Relaxed surfaces of CoAsS (P213)

Miller indices refer to the conventional cell with roughly a = 5.5 Å. A slab's termination, or an adsorbate's site, needn't be the most stable one. Unless it was free, the lattice is the bulk crystal's, which may come from another functional.

A (100) slab (8 As, 8 Co and 8 S atoms), relaxed in r2SCAN+rVV10:
24
Lattice="5.5423 0 0 0 5.5423 0 0 0 23.6696" pbc="T T F"
As 2.002 0.797 7.037
S 0.654 3.518 7.082
Co 5.52 5.479 7.755
Co 2.655 2.793 7.872
S 3.402 4.901 8.235
As 4.859 2.107 8.296
S 2.116 2.078 9.805
As 0.666 4.835 9.802
Co 2.808 0.014 10.404
Co 0.027 2.697 10.484
S 4.884 0.623 11.1
As 3.436 3.413 11.11
As 2.106 0.641 12.559
S 0.659 3.394 12.57
Co 5.516 5.468 13.185
Co 2.734 2.785 13.265
As 4.876 2.064 13.867
S 3.427 4.849 13.864
S 2.14 2.13 15.434
As 0.683 4.878 15.374
Co 2.888 0.022 15.797
Co 0.022 2.708 15.914
S 4.889 0.747 16.587
As 3.54 3.568 16.632

A (221) slab (24 As, 24 Co and 24 S atoms), relaxed in r2SCAN+rVV10 with the first 28 atoms held:
72
Lattice="7.8379 0 0 3.919 11.7569 0 0 0 24.9274" pbc="T T F"
Co 3.973 2.648 10.528
Co 7.838 2.595 10.452
As 3.919 0.315 10.705
S 8.874 9.107 10.733
As 6.893 4.595 11.216
S 5.878 7.568 11.168
Co 5.825 11.139 11.451
Co 9.797 11.05 11.477
As 1.959 2.904 11.694
S 8.761 5.841 11.656
As 6.823 1.33 12.14
S 3.919 10.143 12.198
Co 7.838 7.82 12.299
Co 3.973 7.874 12.375
S 4.955 2.575 12.58
As 3.919 5.54 12.552
S 1.959 1.036 13.015
As 6.893 9.821 13.063
Co 5.878 4.519 13.324
Co 1.906 4.608 13.299
As 9.797 8.13 13.542
S 8.761 11.066 13.504
S 7.838 3.611 14.045
As 6.823 6.555 13.987
Co 3.919 1.288 14.147
Co 7.892 1.342 14.223
S 4.955 7.8 14.428
As 3.919 10.766 14.4
As 7.79 0.817 6.837
S 4.823 10.532 6.928
As 2.602 6.458 7.477
S 9.823 8.742 7.472
S 4.784 7.16 7.883
Co 1.93 0.541 7.974
Co 5.832 0.623 7.978
As 6.498 4.358 7.987
As 2.878 2.54 8.356
S 7.832 11.372 8.457
Co 3.93 9.168 8.602
As 7.826 6.874 8.824
Co 7.978 9.123 8.778
S 8.822 3.909 8.934
S 5.969 2.365 9.214
As 10.844 11.095 9.447
Co 5.845 5.875 9.572
Co 9.757 5.864 9.623
S 0.934 0.652 9.835
As 5.898 9.441 9.82
S 3.909 4.909 10.303
As 2.925 7.864 10.286
S 9.789 6.256 14.821
As 2.921 3.268 14.889
Co 5.908 9.721 15.193
S 4.768 4.565 15.266
Co 9.701 9.772 15.259
As 5.916 1.68 15.352
As 2.935 0.045 15.834
Co 3.887 6.483 15.939
Co 7.91 6.475 16.044
S 7.755 8.678 15.985
S 1.071 1.329 16.327
As 7.749 4.162 16.289
Co 11.081 11.695 16.449
As 3.094 8.462 16.705
Co 1.922 3.258 16.942
Co 5.613 3.452 16.858
Co 4.694 0.915 16.987
S 4.659 10.026 17.11
As 5.873 5.944 17.183
As 2.065 5.549 17.313
S 9.406 10.812 17.344
S 3.813 2.698 17.84

A (111) slab (32 As, 32 Co and 32 S atoms), relaxed in r2SCAN+rVV10 with the first 34 atoms held:
96
Lattice="7.8379 0 0 0 13.5757 0 0 0 26.8193" pbc="T T F"
As 3.919 2.263 11.753
As 0 9.05 11.753
Co 0 0 12.13
Co 3.919 6.788 12.13
Co 5.932 3.363 12.217
Co 1.959 3.456 12.217
Co 7.784 6.757 12.217
Co 2.013 10.151 12.217
Co 5.878 10.244 12.217
Co 3.865 13.545 12.217
S 0 4.525 12.665
S 3.919 11.313 12.665
As 5.878 0.04 13.41
As 1.015 1.677 13.41
As 4.864 5.071 13.41
As 1.959 6.828 13.41
As 4.934 8.465 13.41
As 0.945 11.859 13.41
S 2.883 0.598 14.172
S 5.878 2.197 14.172
S 2.996 3.992 14.172
S 6.802 7.386 14.172
S 1.959 8.985 14.172
S 6.915 10.78 14.172
As 0 4.525 14.953
As 3.919 11.313 14.953
Co 3.919 2.263 15.33
Co 0 9.05 15.33
Co 7.784 2.232 15.417
Co 2.013 5.626 15.417
Co 5.878 5.718 15.417
Co 3.865 9.02 15.417
Co 5.932 12.413 15.417
Co 1.959 12.506 15.417
As 6.02 13.517 7.035
As 1.3 2.292 7.14
As 1.335 11.257 7.171
S 1.97 4.436 7.746
S 2.925 12.898 7.722
S 6.936 2.864 7.768
S 2.868 9.636 7.755
S 5.892 11.328 7.78
S 7.291 6.497 8.054
As 3.964 6.779 8.578
As 0.009 13.547 8.566
Co 7.79 4.578 8.932
Co 1.985 1.087 8.982
Co 3.971 11.303 8.952
Co 5.916 1.195 9.056
Co 3.773 4.512 9.112
Co 2.017 8.022 9.095
Co 7.815 11.304 9.065
Co 5.962 7.802 9.171
S 3.915 2.237 9.376
S 0.007 9.11 9.438
As 0.955 2.816 10.213
As 5.844 4.55 10.198
As 1.021 6.254 10.214
As 4.905 9.591 10.21
As 1.986 11.342 10.231
As 4.928 13.006 10.207
S 6.921 1.729 10.982
S 2.891 5.125 10.983
S 5.855 6.706 11.001
S 3.012 8.519 10.969
S 6.802 11.923 10.987
S 1.965 13.508 10.976
S 3.915 6.787 15.91
S 0.004 13.572 15.875
As 4.865 0.567 16.622
As 1.965 2.316 16.61
As 4.881 3.944 16.581
As 0.986 7.373 16.565
As 5.89 9.005 16.598
As 0.998 10.735 16.634
S 6.754 2.861 17.325
S 6.987 6.2 17.289
S 5.865 11.206 17.266
S 1.922 4.457 17.43
S 3.014 13.055 17.445
S 2.912 9.736 17.452
As 0.038 13.51 18.225
As 3.89 6.81 18.265
Co 7.705 4.444 18.413
Co 4.109 11.423 18.379
Co 3.849 4.455 18.542
Co 6.098 7.648 18.547
Co 1.909 8.162 18.497
Co 7.509 11.2 18.547
Co 2.05 1.132 18.554
Co 5.957 1.261 18.582
S 3.913 2.269 19.102
S 7.798 9.025 19.131
As 0.252 2.357 19.519
As 5.773 5.27 19.487
As 5.618 12.751 19.55

A (201) slab (20 As, 20 Co and 20 S atoms), relaxed in r2SCAN+rVV10:
60
Lattice="5.5423 0 0 0 12.3929 0 0 0 25.8595" pbc="T T F"
As 2.797 1.652 7.031
As 1.991 10.744 6.997
Co 5.469 9.853 7.482
Co 2.954 3.786 7.576
S 3.446 9.071 7.612
S 2.025 5.801 7.682
S 4.959 3.947 8.166
S 0.738 0.964 8.296
Co 2.758 0.017 8.64
Co 0.034 6.048 8.703
As 4.901 11.516 8.84
As 0.716 8.33 8.943
As 3.396 6.474 9.425
As 2.167 3.386 9.614
Co 0.023 2.478 9.773
Co 2.828 8.72 9.811
S 3.494 1.59 10.143
S 2.158 10.858 10.181
S 4.906 8.954 10.696
S 0.64 5.839 10.788
Co 2.743 4.992 11.142
Co 0.071 11.107 11.058
As 0.709 0.94 11.403
As 4.881 4.061 11.378
As 2.123 8.332 12.011
As 3.469 11.444 11.955
Co 2.851 1.287 12.289
Co 5.519 7.421 12.253
S 3.44 6.566 12.615
S 2.153 3.43 12.69
S 4.924 1.527 13.17
S 0.669 10.784 13.245
Co 0.08 3.67 13.571
Co 2.748 9.929 13.607
As 4.894 9.018 13.849
As 0.698 5.906 13.905
As 2.11 0.896 14.481
As 3.48 4.017 14.457
Co 5.514 12.358 14.718
Co 2.842 6.243 14.801
S 3.411 11.511 15.071
S 2.135 8.397 15.163
S 0.722 3.367 15.717
S 4.929 6.492 15.679
Co 0.057 8.63 16.048
Co 2.794 2.48 16.087
As 4.938 1.572 16.245
As 0.625 10.876 16.434
As 3.487 9.02 16.917
As 2.13 5.834 17.02
Co 5.529 4.94 17.219
Co 2.805 11.302 17.156
S 3.509 3.993 17.564
S 2.188 1.01 17.693
S 0.675 8.279 18.247
S 4.796 11.549 18.178
Co 0.182 1.172 18.284
Co 2.698 7.497 18.377
As 0.026 3.305 18.829
As 4.762 6.606 18.862
